Relaxed crystal structures

ScMg2H6 (I4/mmm), relaxed in PBE:
{"group": "I4/mmm", "cell": {"a": 3.353, "c": 14.368}, "sites": [["Sc", "2a", 0, 0, 0], ["Mg", "4e", 0, 0, 0.3323], ["H", "4d", 0, 0.5, 0.25], ["H", "8g", 0, 0.5, 0.0831]]}

YSc2H6 (I4/mmm), relaxed in r2SCAN:
{"group": "I4/mmm", "cell": {"a": 3.464, "c": 14.844}, "sites": [["Y", "2a", 0, 0, 0], ["Sc", "4e", 0, 0, 0.3293], ["H", "4d", 0, 0.5, 0.25], ["H", "8g", 0, 0.5, 0.0926]]}

Sc2ZrH6 (I4/mmm), relaxed in r2SCAN:
{"group": "I4/mmm", "cell": {"a": 3.362, "c": 14.399}, "sites": [["Zr", "2a", 0, 0, 0], ["Sc", "4e", 0, 0, 0.3313], ["H", "4d", 0, 0.5, 0.25], ["H", "8g", 0, 0.5, 0.0833]]}
